Relaxed structures: P63/mmc K3Sb(10-10) on R-3m RbTmO2(0001)

1 cell of K3Sb(10-10) on 6 of RbTmO2(0001), with [1-210] along [1-100]; the film is strained by −2.2% and −4.5% in the plane and +1.6% along its normal. The learned potential PET-MAD placed the film on the substrate, for up to three pairs of terminations. DFT then relaxed up to 6 Å on each side of the interface, with the rest of the substrate held and the rest of the film rigid, and the same atoms of each slab alone.

The interface (30 K, 36 O, 18 Rb, 10 Sb and 18 Tm atoms), relaxed in r2SCAN+rVV10:
112
Lattice="-5.1049 -2.9473 0 5.1049 -8.842 0 0 0 60.48" pbc="T T F"
Rb 1.575 -8.917 6.978
Rb -0.126 -5.97 6.978
Rb -1.828 -3.022 6.978
O 3.34 -9.858 8.826
O 1.638 -6.911 8.826
O -0.064 -3.964 8.826
O 0.04 -9.797 8.931
O -1.662 -6.85 8.931
O -3.363 -3.903 8.931
Tm 3.408 -7.854 9.938
Tm 1.707 -4.907 9.938
Tm 0.005 -1.96 9.938
Tm 1.688 -10.812 10.086
Tm -0.013 -7.865 10.086
Tm -1.715 -4.917 10.086
O 5.067 -8.861 11.177
O 1.724 -8.825 11.229
O 0.022 -5.878 11.229
O 3.365 -5.914 11.177
O 1.664 -2.966 11.177
O -1.68 -2.93 11.229
Rb 0 -9.824 13.281
Rb -1.702 -6.877 13.281
Rb 1.702 -6.877 13.281
Rb -3.403 -3.93 13.281
Rb 0 -3.93 13.281
Rb -1.702 -0.982 13.281
O 0 -7.86 15.388
O 3.403 -7.859 15.388
O -1.702 -4.912 15.388
O 1.702 -4.912 15.388
O -3.403 -1.965 15.388
O 0 -1.965 15.388
Tm 1.702 -8.842 16.511
Tm 0 -5.895 16.511
Tm 3.403 -5.895 16.511
Tm -1.702 -2.947 16.511
Tm 1.702 -2.947 16.511
Tm 0 0 16.511
O 0 -9.824 17.635
O -1.702 -6.877 17.635
O 1.702 -6.877 17.635
O -3.403 -3.93 17.635
O 0 -3.93 17.635
O -1.702 -0.982 17.635
Rb 0 -7.86 19.742
Rb 3.403 -7.859 19.742
Rb -1.702 -4.912 19.742
Rb 1.702 -4.912 19.742
Rb -3.403 -1.965 19.742
Rb 0 -1.965 19.742
O 1.681 -8.852 21.838
O -1.72 -2.962 21.838
O -1.686 -8.83 21.885
O -3.384 -5.888 21.884
O -0.016 -5.905 21.866
O -5.089 -2.939 21.86
Tm -1.711 -0.989 22.907
Tm -0.017 -9.805 22.978
Tm 1.709 -6.867 22.962
Tm -3.395 -3.955 22.978
Tm 0.013 -3.93 22.962
Tm -1.714 -6.885 23.07
O 0.047 -7.85 24.127
O 3.394 -7.909 24.069
O -1.669 -4.877 24.126
O 1.664 -4.935 24.062
O -3.384 -1.954 24.136
O -0.047 -1.949 24.069
K -0.014 -0.01 25.75
Rb 0.09 -5.843 26.012
Rb 1.704 -8.791 26.079
Rb -1.657 -2.973 26.078
K -1.565 -8.827 28.66
K -3.318 -5.788 28.663
Sb -4.963 -2.868 29.043
Sb 0.117 -5.83 30.059
K 1.859 -8.817 30.434
K -1.599 -2.828 30.427
K -2.427 -7.307 32.093
K -4.973 -2.887 32.402
K 0.969 -7.294 34.049
K -0.724 -4.355 34.049
Sb -2.429 -1.402 34.073
K -0.724 -10.251 35.821
Sb -2.428 -7.299 35.797
K -4.135 -4.346 35.821
K 2.675 -10.243 37.589
K 0.122 -5.821 37.587
K -1.583 -8.767 39.355
K -3.277 -5.828 39.355
Sb -4.981 -2.876 39.379
K 1.828 -8.777 41.127
Sb 0.124 -5.825 41.103
K -1.583 -2.872 41.127
K 0.122 -11.717 42.895
K -2.431 -7.295 42.893
K 0.969 -7.294 44.661
K -0.724 -4.355 44.661
Sb -2.429 -1.402 44.685
K -0.724 -10.251 46.433
Sb -2.428 -7.299 46.409
K -4.135 -4.346 46.433
K 0.132 -5.841 48.14
K -2.428 -1.405 48.279
K -1.58 -8.774 49.944
K -3.276 -5.838 49.936
Sb -4.979 -2.882 50.147
Sb 0.13 -5.832 51.616
K 1.819 -8.759 51.784
K -1.561 -2.905 51.778
K -2.427 -7.297 53.504

The strained slab of P63/mmc K3Sb(10-10) alone (30 K and 10 Sb atoms), relaxed in r2SCAN+rVV10:
40
Lattice="-5.1049 -2.9473 0 5.1049 -8.842 0 0 0 40.32" pbc="T T F"
K 2.675 -10.243 6.898
K -1.566 -8.799 8.624
K -3.285 -5.807 8.614
Sb -4.98 -2.884 8.785
Sb 0.124 -5.828 10.254
K 1.826 -8.784 10.461
K -1.579 -2.876 10.459
K -2.434 -7.293 12.122
K -4.982 -2.879 12.259
Sb 2.673 -10.244 13.991
K 0.966 -7.294 13.967
K -0.727 -4.355 13.968
K -0.727 -10.251 15.74
Sb -2.431 -7.299 15.716
K -4.138 -4.346 15.739
K 2.672 -10.243 17.507
K 0.119 -5.821 17.505
Sb 0.121 -11.718 19.297
K -1.586 -8.768 19.273
K -3.28 -5.828 19.274
K 1.825 -8.777 21.046
Sb 0.121 -5.825 21.022
K -1.586 -2.872 21.045
K 0.119 -11.717 22.813
K -2.434 -7.295 22.811
Sb 2.673 -10.244 24.603
K 0.966 -7.294 24.579
K -0.727 -4.355 24.58
Sb -2.431 -7.299 26.328
K -0.727 -10.251 26.352
K -4.138 -4.346 26.351
K 0.129 -5.841 28.059
K -2.431 -1.405 28.197
K -1.583 -8.774 29.863
K -3.279 -5.838 29.854
Sb -4.982 -2.882 30.065
Sb 0.127 -5.832 31.534
K 1.816 -8.759 31.703
K -1.564 -2.905 31.697
K -2.43 -7.297 33.422
